Relaxed crystal structures

Rb2MgSnSe4 (I-42m), relaxed in r2SCAN+rVV10:
{"group": "I-42m", "cell": {"a": 8.285, "c": 6.869}, "sites": [["Rb", "4c", 0, 0.5, 0], ["Mg", "2a", 0, 0, 0], ["Sn", "2b", 0, 0, 0.5], ["Se", "8i", 0.1651, 0.1651, 0.2581]]}

KMgScSe3 (R3m), relaxed in r2SCAN+rVV10:
{"group": "R3m", "cell": {"a": 4.031, "c": 33.088}, "sites": [["K", "3a", 0, 0, 0.5974], ["Mg", "3a", 0, 0, 0.8304], ["Sc", "3a", 0, 0, 0.3767], ["Se", "3a", 0, 0, -0.0009], ["Se", "3a", 0, 0, 0.7531], ["Se", "3a", 0, 0, 0.1951]]}

Mg3GeSe4 (I4/mmm), relaxed in r2SCAN+rVV10:
{"group": "I4/mmm", "cell": {"a": 5.492, "c": 11.019}, "sites": [["Ge", "2a", 0, 0, 0], ["Mg", "2b", 0, 0, 0.5], ["Mg", "4d", 0, 0.5, 0.25], ["Se", "4c", 0, 0.5, 0], ["Se", "4e", 0, 0, 0.2538]]}

NaLuMgSe3 (R3m), relaxed in r2SCAN+rVV10:
{"group": "R3m", "cell": {"a": 4.063, "c": 31.229}, "sites": [["Na", "3a", 0, 0, 0.6078], ["Mg", "3a", 0, 0, 0.8475], ["Lu", "3a", 0, 0, 0.3838], ["Se", "3a", 0, 0, 0.0006], ["Se", "3a", 0, 0, 0.7657], ["Se", "3a", 0, 0, 0.2137]]}

NaYMgSe3 (R3m), relaxed in r2SCAN+rVV10:
{"group": "R3m", "cell": {"a": 4.122, "c": 31.282}, "sites": [["Na", "3a", 0, 0, 0.6084], ["Mg", "3a", 0, 0, 0.8495], ["Y", "3a", 0, 0, 0.3847], ["Se", "3a", 0, 0, 0.0002], ["Se", "3a", 0, 0, 0.7678], ["Se", "3a", 0, 0, 0.2145]]}

LiLuMgSe3 (R3m), relaxed in r2SCAN+rVV10:
{"group": "R3m", "cell": {"a": 4.017, "c": 29.952}, "sites": [["Li", "3a", 0, 0, 0.6152], ["Mg", "3a", 0, 0, 0.8576], ["Lu", "3a", 0, 0, 0.3878], ["Se", "3a", 0, 0, 0.0016], ["Se", "3a", 0, 0, 0.7724], ["Se", "3a", 0, 0, 0.2263]]}

LiLuMgSe3 (R3m), relaxed in r2SCAN+rVV10:
{"group": "R3m", "cell": {"a": 4.077, "c": 30.892}, "sites": [["Li", "3a", 0, 0, 0.6347], ["Mg", "3a", 0, 0, 0.8615], ["Lu", "3a", 0, 0, 0.3955], ["Se", "3a", 0, 0, 0.0093], ["Se", "3a", 0, 0, 0.776], ["Se", "3a", 0, 0, 0.5557]]}

RbLuMg2Se4 (R-3m), relaxed in r2SCAN+rVV10:
{"group": "R-3m", "cell": {"a": 4.136, "c": 44.833}, "sites": [["Lu", "3a", 0, 0, 0], ["Rb", "3b", 0, 0, 0.5], ["Mg", "6c", 0, 0, 0.2432], ["Se", "6c", 0, 0, 0.3002], ["Se", "6c", 0, 0, 0.112]]}

Mg4TeSe3 (P-6m2), relaxed in r2SCAN+rVV10:
{"group": "P-6m2", "cell": {"a": 3.938, "c": 12.928}, "sites": [["Te", "1a", 0, 0, 0], ["Mg", "2i", "2/3", "1/3", 0.1371], ["Se", "2h", "1/3", "2/3", 0.2573], ["Mg", "2g", 0, 0, 0.377], ["Se", "1f", "2/3", "1/3", 0.5]]}
